Relaxed surfaces of LiWO2 (P-1)

Miller indices refer to the conventional cell with roughly a = 5.6 Å, b = 5.8 Å, c = 5.5 Å, alpha = 105.5°, beta = 74.8°, gamma = 119.9°. A slab's termination, or an adsorbate's site, needn't be the most stable one. Unless it was free, the lattice is the bulk crystal's, which may come from another functional.

A (10-1) slab (16 Li, 32 O and 16 W atoms), relaxed in r2SCAN with the first 22 atoms held:
64
Lattice="5.7576 0 0 -1.464 7.7732 0 0 0 28.0224" pbc="T T F"
O 4.458 0.83 11.91
O 1.57 1.004 12.086
Li 0.075 2.37 12.351
Li 2.954 2.37 12.351
O 4.337 3.737 12.616
O 1.45 3.911 12.792
W -0.139 5.341 13.144
W 3.018 5.247 13.294
O 1.485 6.708 13.463
O 4.306 6.919 13.659
Li 1.548 0.569 14.011
Li 4.426 0.569 14.011
O 3.083 1.992 14.363
O 0.147 2.204 14.559
W 4.371 3.664 14.728
W 1.77 3.571 14.878
O 0.181 5.001 15.23
O 3.052 5.175 15.407
Li 1.556 6.541 15.671
Li 4.435 6.541 15.671
O 1.525 0.135 15.936
O 4.395 0.309 16.113
Li 0.07 0.385 7.532
O 4.257 1.462 7.645
O 1.303 1.794 7.741
W -0.306 2.973 8.318
W 2.952 2.958 8.284
O 1.396 4.307 8.603
O 4.267 4.523 8.855
Li 0.083 5.726 9.023
Li 2.803 5.791 9.088
O 1.478 7.395 9.353
O -1.418 7.572 9.453
W 4.247 1.258 9.782
W 1.656 1.189 9.947
O 0.082 2.638 10.335
O 2.94 2.793 10.441
Li 1.426 4.111 10.671
Li 4.297 4.233 10.742
O 0.102 5.588 11.028
O 2.94 5.835 11.249
W 1.344 7.237 11.435
W -1.173 7.178 11.56
W 2.796 1.724 16.459
W 0.258 1.664 16.611
O 4.438 3.066 16.765
O 1.507 3.312 16.99
Li 3.026 4.742 17.279
Li 0.188 4.796 17.388
O 4.525 6.146 17.61
O 1.604 6.271 17.666
W 0.066 7.763 18.06
W 3.146 7.665 18.254
O 3.101 1.365 18.492
O 0.199 1.536 18.759
Li 4.373 3.041 18.915
Li 1.485 3.252 19.024
O 3.025 4.418 19.13
O 0.16 4.636 19.457
W 4.248 5.927 19.736
W 1.785 5.993 19.768
O 0.121 7.172 20.228
O 3.086 7.461 20.4
Li 0.328 0.77 20.597

A (10-1) slab (16 Li, 32 O and 16 W atoms), relaxed in r2SCAN with the first 24 atoms held:
64
Lattice="5.7576 0 0 -1.464 7.7732 0 0 0 27.6707" pbc="T T F"
W 1.426 7.266 11.408
W -1.175 7.173 11.558
O 4.458 0.83 11.91
O 1.57 1.004 12.086
Li 0.075 2.37 12.351
Li 2.954 2.37 12.351
O 4.337 3.737 12.616
O 1.45 3.911 12.792
W -0.139 5.341 13.144
W 3.018 5.247 13.294
O 1.485 6.708 13.463
O 4.306 6.919 13.659
Li 1.548 0.569 14.011
Li 4.426 0.569 14.011
O 3.083 1.992 14.363
O 0.147 2.204 14.559
W 4.371 3.664 14.728
W 1.77 3.571 14.878
O 0.181 5.001 15.23
O 3.052 5.175 15.407
Li 1.556 6.541 15.671
Li 4.435 6.541 15.671
O 1.525 0.135 15.936
O 4.395 0.309 16.113
O 4.173 1.602 7.281
Li 2.746 0.423 7.457
Li 5.663 0.388 7.637
O 1.293 1.677 7.644
W -0.363 2.911 8.239
W 2.924 2.96 8.25
O 1.362 4.256 8.599
O 4.258 4.474 8.87
Li 0.058 5.652 9.076
Li 2.849 5.756 9.176
O 1.411 7.397 9.212
O 4.316 7.53 9.45
W 4.234 1.247 9.896
W 1.607 1.17 9.953
O 0.04 2.624 10.316
O 2.902 2.781 10.432
Li 1.395 4.077 10.674
Li 4.319 4.183 10.743
O 0.129 5.599 11.047
O 2.953 5.822 11.239
W 2.805 1.723 16.487
W 0.208 1.66 16.617
O 4.434 3.098 16.786
O 1.526 3.311 17
Li 0.088 4.716 17.409
Li 3.096 4.809 17.442
O 4.524 6.244 17.555
O 1.696 6.341 17.965
W 3.318 7.749 18.122
W 0.102 7.762 18.058
O 3.172 1.319 18.56
O 0.291 1.507 18.726
Li 1.665 2.849 19.118
Li 4.493 2.802 19.108
O 0.105 4.273 19.434
O 3.107 4.302 19.58
W 1.629 5.58 20.035
O 3.302 6.918 19.968
O 0.157 6.965 19.952
W 4.648 5.504 20.351

A (001) slab (12 Li, 24 O and 12 W atoms), relaxed in r2SCAN with the first 20 atoms held:
48
Lattice="5.7162 0 0 2.9665 4.9346 0 0 0 30.5459" pbc="T T F"
Li 1.42 0.777 12.639
Li 4.278 0.777 12.639
Li 2.903 3.245 12.639
Li 5.761 3.245 12.639
O 5.755 1.634 13.76
O 4.288 3.98 13.862
O 7.25 4.104 14.007
O 2.853 1.55 14.149
W 0.083 0.112 15.235
W 4.465 2.37 15.264
W 6.993 2.429 15.282
W 5.659 4.687 15.31
O 2.889 3.249 16.397
O 4.208 0.695 16.539
O 1.454 0.819 16.684
O 5.703 3.166 16.786
Li 2.839 1.555 17.907
Li 5.697 1.555 17.907
Li 4.322 4.022 17.907
Li 7.18 4.022 17.907
Li 4.282 2.449 7.82
Li 8.596 4.833 7.835
O 5.796 3.323 8.511
O 1.353 0.708 8.637
O 4.336 0.854 8.736
O 2.924 3.245 8.866
W 2.733 1.433 10.031
W 5.858 1.803 9.978
W 4.527 4.056 10.016
W 7.03 4.106 10.004
O 8.651 4.931 11.127
O 4.256 2.375 11.279
O 1.516 2.511 11.413
O 5.772 4.86 11.518
O 2.95 4.883 19.02
O 4.22 2.29 19.124
O 7.153 2.391 19.297
O 5.728 4.776 19.425
W 4.381 0.667 20.502
W 2.962 3.347 20.469
W 1.193 0.722 20.589
W 5.578 2.992 20.618
O 2.819 1.563 21.592
O 7.116 3.942 21.756
O 4.275 4.017 21.996
O 5.573 1.44 22.087
Li 4.075 2.287 22.782
Li 8.452 4.699 22.864

A (011) slab (16 Li, 32 O and 16 W atoms), relaxed in r2SCAN with the first 22 atoms held:
64
Lattice="5.649 0 0 1.3372 7.8888 0 0 0 28.0793" pbc="T T F"
O 2.769 6.911 12.065
O 5.533 7.083 12.082
Li 1.349 5.575 12.372
Li 4.174 5.575 12.372
O 2.814 4.066 12.662
O 5.578 4.239 12.68
W 1.279 2.73 13.309
W 4.307 2.662 13.286
O 5.645 1.037 13.54
O 2.772 1.199 13.495
Li 2.74 7.433 14.04
Li 5.565 7.433 14.04
O 4.148 5.94 14.539
O 1.372 5.778 14.584
W 2.864 4.247 14.77
W 5.485 4.315 14.793
O 4.215 2.738 15.4
O 1.329 2.911 15.417
Li 2.794 1.402 15.707
Li 5.619 1.402 15.707
O 1.374 0.066 16.015
O 5.597 7.783 15.997
Li 4.104 7.128 7.422
O 5.656 2.894 8.038
O 2.847 5.899 8.058
O 5.588 6.223 8.055
W 1.179 4.52 8.261
W 4.457 4.464 8.287
O 2.802 3.208 8.49
Li 4.265 1.725 8.842
Li 1.406 1.775 8.843
O 5.695 0.301 9.328
O 2.808 0.436 9.254
W 2.866 6.794 9.96
W 5.512 6.872 9.978
O 1.371 5.36 10.208
O 4.178 5.204 10.282
Li 2.824 3.598 10.665
Li 5.628 3.753 10.792
O 4.242 2.06 11.242
O 1.364 2.21 11.182
W 5.728 0.511 11.423
W 2.708 0.587 11.432
W 1.435 6.393 16.635
W 4.064 6.462 16.666
O 5.546 4.914 16.835
O 2.784 4.766 16.895
Li 4.173 3.237 17.29
Li 1.328 3.375 17.41
O 5.623 1.785 17.802
O 2.782 1.604 17.868
W 4.301 0.109 18.105
W 1.262 0.182 18.116
O 1.339 6.518 18.746
O 4.095 6.703 18.815
Li 2.71 5.194 19.205
Li 5.616 5.222 19.269
O 1.326 3.757 19.58
W 2.977 2.497 19.776
W 5.351 2.456 19.831
O 4.184 0.753 20.038
O 1.356 1.073 20.022
O 4.178 4.084 20.014
Li 4.003 7.72 20.592
